Relaxed crystal structures

PbGe3Se4 (Pm), relaxed in optB86b-vdW:
{"group": "Pm", "cell": {"a": 4.429, "b": 3.977, "c": 11.195, "beta": 90.11}, "sites": [["Pb", "1a", 0, 0, 0], ["Ge", "1a", 0.2793, 0, 0.5049], ["Ge", "1b", 0.5376, 0.5, 0.2744], ["Ge", "1b", 0.7893, 0.5, 0.7572], ["Se", "1a", 0.4096, 0, 0.7392], ["Se", "1a", 0.924, 0, 0.2614], ["Se", "1b", 0.4605, 0.5, 0.0481], ["Se", "1b", 0.9, 0.5, 0.5356]]}

GeSe (R3m), relaxed in optB86b-vdW:
{"group": "R3m", "cell": {"a": 3.955, "c": 10.172}, "sites": [["Ge", "3a", 0, 0, 0], ["Se", "3a", 0, 0, 0.5302]]}

GeSe (Pmmn), relaxed in optB86b-vdW:
{"group": "Pmmn", "origin": 2, "cell": {"a": 3.97, "b": 5.643, "c": 4.021}, "sites": [["Ge", "2a", 0.25, 0.25, 0.217], ["Se", "2b", 0.25, 0.75, 0.2423]]}

GaGeSe (R-3m), relaxed in optB86b-vdW:
{"group": "R-3m", "cell": {"a": 3.904, "c": 33.543}, "sites": [["Ga", "6c", 0, 0, 0.2474], ["Ge", "6c", 0, 0, 0.3204], ["Se", "6c", 0, 0, 0.1193]]}

AlGeSe (R-3m), relaxed in optB86b-vdW:
{"group": "R-3m", "cell": {"a": 3.883, "c": 33.809}, "sites": [["Al", "6c", 0, 0, 0.2472], ["Ge", "6c", 0, 0, 0.3199], ["Se", "6c", 0, 0, 0.1184]]}

Ga2GeSe2 (P3m1), relaxed in optB86b-vdW:
{"group": "P3m1", "cell": {"a": 3.861, "c": 19.176}, "sites": [["Ge", "1c", "2/3", "1/3", 0.0238], ["Ge", "1b", "1/3", "2/3", 0.9772], ["Ga", "1c", "2/3", "1/3", 0.1512], ["Ga", "1b", "1/3", "2/3", 0.8498], ["Se", "1a", 0, 0, 0.2107], ["Se", "1a", 0, 0, 0.7904], ["Se", "1c", "2/3", "1/3", 0.3778], ["Se", "1c", "2/3", "1/3", 0.6258], ["Ga", "1a", 0, 0, 0.4378], ["Ga", "1a", 0, 0, 0.5658]]}

AlGe2Se (P-3m1), relaxed in optB86b-vdW:
{"group": "P-3m1", "cell": {"a": 3.928, "c": 14.511}, "sites": [["Ge", "2c", 0, 0, 0.0847], ["Ge", "2d", "1/3", "2/3", 0.1449], ["Al", "2d", "1/3", "2/3", 0.3146], ["Se", "2d", "2/3", "1/3", 0.3884]]}

Ge4H4Se (Pm), relaxed in optB86b-vdW:
{"group": "Pm", "cell": {"a": 6.942, "b": 4.076, "c": 6.23, "beta": 91.76}, "sites": [["Ge", "1a", 0, 0, 0.056], ["Ge", "1b", 0.5049, 0.5, 0.122], ["Ge", "1a", 0.3458, 0, 0.9867], ["Ge", "1b", 0.8202, 0.5, 0.9563], ["H", "1a", 0.3764, 0, 0.7407], ["H", "1b", 0.7685, 0.5, 0.7118], ["H", "1b", 0.5168, 0.5, 0.3713], ["Se", "1a", 0.0153, 0, 0.4426], ["H", "1a", 0.8011, 0, 0.4542]]}

GaGeSe (P-3m1), relaxed in optB86b-vdW:
{"group": "P-3m1", "cell": {"a": 3.887, "c": 11.258}, "sites": [["Ge", "2d", "1/3", "2/3", 0.0393], ["Ga", "2d", "1/3", "2/3", 0.2572], ["Se", "2d", "2/3", "1/3", 0.358]]}

Ga2GeSe2 (P3m1), relaxed in r2SCAN+rVV10:
{"group": "P3m1", "cell": {"a": 3.825, "c": 19.149}, "sites": [["Ge", "1c", "2/3", "1/3", 0.0238], ["Ge", "1b", "1/3", "2/3", 0.9773], ["Ga", "1c", "2/3", "1/3", 0.1501], ["Ga", "1b", "1/3", "2/3", 0.8509], ["Se", "1a", 0, 0, 0.2086], ["Se", "1a", 0, 0, 0.7926], ["Se", "1c", "2/3", "1/3", 0.3804], ["Se", "1c", "2/3", "1/3", 0.6253], ["Ga", "1a", 0, 0, 0.4393], ["Ga", "1a", 0, 0, 0.5665]]}
